Relaxed point defects in Sc3NHf2 (R-3m)

Each is one defect in a periodic cell, named by the atoms that it adds and removes. Nearby atoms may have rearranged, and its site needn't be the most stable one. Unless it was free, the lattice is the bulk crystal's, which may come from another functional.

One interstitial He atom (HeHf28N14Sc42, net moment 12.5 μB), relaxed in r2SCAN with the lattice free:
85
Lattice="-8.0568 -2.791 0 6.4454 -5.5819 0 -19.3363 3.7212 26.0403" pbc="T T T"
N -3.222 -7.444 1.32
N -4.833 -4.653 1.32
N -1.61 -4.653 1.319
N 1.613 -4.653 1.32
N -6.444 -1.862 1.32
N -3.222 -1.862 1.32
N 0.001 -1.862 1.32
Sc -4.833 -6.514 2.461
Sc -1.61 -6.513 2.461
Sc -6.445 -3.723 2.461
Sc -3.222 -3.723 2.461
Sc 0.001 -3.723 2.461
Sc -4.833 -0.932 2.461
Sc -1.61 -0.932 2.461
Sc -8.057 -4.652 5.325
Sc -4.833 -4.654 5.325
Sc -1.61 -4.653 5.316
Sc 1.613 -4.654 5.323
Sc -9.668 -1.862 5.323
Sc -6.443 -1.861 5.325
Sc -3.221 -1.861 5.323
Hf -8.059 -6.521 7.894
Hf -9.666 -3.721 7.902
Hf -6.445 -3.723 7.897
Hf -3.214 -3.721 7.894
Hf -11.28 -0.931 7.902
Hf -8.061 -0.925 7.894
Hf -4.833 -0.934 7.902
Hf -11.28 -4.654 10.336
Hf -8.043 -4.675 10.329
Hf -4.82 -4.631 10.329
Hf -12.89 -1.861 10.336
Hf -9.666 -1.863 10.336
Hf -6.47 -1.862 10.329
Hf -8.056 0.929 10.339
Sc -13.021 -3.778 12.943
Sc -9.553 -3.808 12.943
Sc -11.261 -0.79 12.943
Sc -11.274 -6.471 12.992
Sc -6.445 -3.723 12.992
Sc -14.467 -0.957 12.992
Sc -8.095 -0.949 12.992
He -11.279 -2.792 13.477
Hf -12.897 -5.564 15.647
Hf -8.069 -2.808 15.647
Hf -12.87 -0.005 15.647
Hf -14.498 -2.817 15.652
Hf -16.093 0.014 15.652
Hf -9.69 0.008 15.652
Hf -11.279 -2.792 15.788
Hf -16.124 -3.726 18.083
Hf -12.911 -3.733 18.116
Hf -9.648 -3.735 18.116
Hf -17.721 -0.92 18.083
Hf -14.493 -0.94 18.083
Hf -11.277 -0.909 18.116
Hf -12.89 1.859 18.091
Sc -17.722 -2.79 20.676
Sc -14.504 -2.792 20.676
Sc -11.279 -2.792 20.698
Sc -22.555 0.005 20.676
Sc -19.332 -0.007 20.676
Sc -16.112 -0.004 20.676
Sc -12.897 -0.002 20.676
Sc -19.336 -3.723 23.539
Sc -16.113 -3.723 23.539
Sc -20.947 -0.932 23.539
Sc -17.724 -0.931 23.539
Sc -14.501 -0.932 23.539
Sc -19.335 1.859 23.539
Sc -16.113 1.859 23.539
N -20.947 -2.792 24.682
N -17.724 -2.792 24.682
N -14.502 -2.792 24.682
N -22.558 -0.001 24.682
N -19.335 -0.002 24.682
N -16.113 -0.002 24.682
N -17.724 2.79 24.685
Sc -22.558 -1.862 26.02
Sc -19.335 -1.862 26.02
Sc -16.113 -1.862 26.021
Sc -12.89 -1.862 26.02
Sc -24.17 0.929 26.02
Sc -20.947 0.929 26.02
Sc -17.724 0.929 26.02
